Relaxed structures: P4/nmm SrHBr(001) on Pnnm RuAs2(101)

2 cells of SrHBr(001) on 1 of RuAs2(101), with [1-10] along [010]; the film is strained by +4.0% and +3.9% in the plane and −4.3% along its normal. The learned potential PET-MAD placed the film on the substrate, for up to three pairs of terminations. DFT then relaxed up to 6 Å on each side of the interface, with the rest of the substrate held and the rest of the film rigid, and the same atoms of each slab alone.

The interface (36 As, 12 Br, 12 H, 18 Ru and 12 Sr atoms), relaxed in r2SCAN+rVV10:
90
Lattice="6.1928 0 0 0 6.1973 0 0 0 56" pbc="T T F"
As 2.245 4.581 6.745
As 0.852 1.484 6.753
Ru 3.028 2.346 7.223
Ru 0.07 5.446 7.22
As 3.943 0.094 7.332
As 5.352 3.191 7.333
As 0.831 0.02 9.314
As 2.267 3.124 9.315
Ru 3.109 0.825 9.739
Ru 6.182 3.924 9.742
As 5.352 1.666 10.144
As 3.94 4.767 10.145
As 2.269 1.658 11.891
As 0.827 4.756 11.891
Ru 0 2.468 12.338
Ru 3.096 5.566 12.338
As 5.366 0.179 12.784
As 3.923 3.278 12.784
As 2.269 0.213 14.511
As 0.827 3.312 14.511
Ru 0 1.024 14.957
Ru 3.096 4.122 14.957
As 3.923 1.834 15.404
As 5.366 4.932 15.404
As 0.827 1.868 17.131
As 2.269 4.966 17.131
Ru 3.096 2.678 17.578
Ru 0 5.777 17.578
As 3.923 0.39 18.024
As 5.366 3.488 18.024
As 0.827 0.424 19.751
As 2.269 3.522 19.751
Ru 3.096 1.234 20.198
Ru 0 4.333 20.198
As 5.366 2.044 20.644
As 3.923 5.143 20.644
As 2.269 2.078 22.371
As 0.827 5.177 22.371
Ru 0 2.888 22.817
Ru 3.096 5.987 22.817
As 5.366 0.6 23.264
As 3.923 3.699 23.264
As 2.262 0.618 24.987
As 0.834 3.715 24.986
Ru 0.006 1.435 25.428
Ru 3.089 4.535 25.426
As 3.922 2.233 25.888
As 5.366 5.332 25.888
As 0.849 2.25 27.628
As 2.252 5.352 27.629
Ru 6.144 0.005 27.981
Ru 3.147 3.104 27.979
As 3.885 0.789 28.434
As 5.402 3.888 28.418
Br 0.224 0.554 30.671
Br 2.877 3.655 30.674
Sr 3.119 0.552 31.76
Sr 6.172 3.651 31.759
H 4.651 2.09 33.016
H 4.642 5.188 33.016
H 1.541 2.085 33.07
H 1.555 5.183 33.071
Sr 0.013 0.536 34.325
Sr 3.085 3.634 34.325
Br 3.097 0.533 35.424
Br 0 3.631 35.424
Br 0 0.533 37.555
Br 3.097 3.632 37.555
Sr 3.095 0.531 38.661
Sr 6.192 3.63 38.661
H 1.547 2.08 39.953
H 4.643 2.08 39.954
H 1.546 5.179 39.954
H 4.643 5.178 39.953
Sr 6.192 0.532 41.246
Sr 3.095 3.631 41.246
Br 3.097 0.533 42.352
Br 0 3.631 42.352
Br 0 0.533 44.483
Br 3.097 3.632 44.483
Sr 3.09 0.535 45.599
Sr 6.186 3.634 45.599
H 1.542 2.084 46.866
H 4.639 2.086 46.866
H 1.543 5.184 46.866
H 4.638 5.183 46.866
Sr 6.19 0.538 48.127
Sr 3.093 3.637 48.127
Br 3.095 0.538 49.323
Br 6.191 3.637 49.323

The strained slab of P4/nmm SrHBr(001) alone (12 Br, 12 H and 12 Sr atoms), relaxed in r2SCAN+rVV10:
36
Lattice="6.1928 0 0 0 6.1973 0 0 0 32" pbc="T T F"
Br 6.192 0.497 6.633
Br 3.101 3.597 6.632
Sr 3.091 0.497 7.83
Sr 6.185 3.596 7.83
H 1.542 2.045 9.085
H 4.635 2.044 9.086
H 1.542 5.142 9.086
H 4.639 5.143 9.086
Sr 6.187 0.495 10.352
Sr 3.093 3.594 10.352
Br 3.095 0.492 11.469
Br 6.191 3.59 11.469
Br 6.191 0.492 13.6
Br 3.095 3.591 13.6
Sr 3.094 0.49 14.706
Sr 6.19 3.589 14.706
H 1.544 2.039 15.998
H 4.641 2.039 15.999
H 1.544 5.138 15.999
H 4.641 5.138 15.998
Sr 6.19 0.491 17.291
Sr 3.093 3.59 17.291
Br 3.095 0.492 18.397
Br 6.191 3.59 18.397
Br 6.191 0.492 20.528
Br 3.095 3.591 20.528
Sr 3.088 0.494 21.644
Sr 6.184 3.593 21.644
H 1.54 2.043 22.911
H 4.637 2.045 22.911
H 1.541 5.143 22.911
H 4.636 5.142 22.911
Sr 6.188 0.497 24.172
Sr 3.091 3.596 24.172
Br 3.093 0.497 25.368
Br 6.189 3.596 25.368
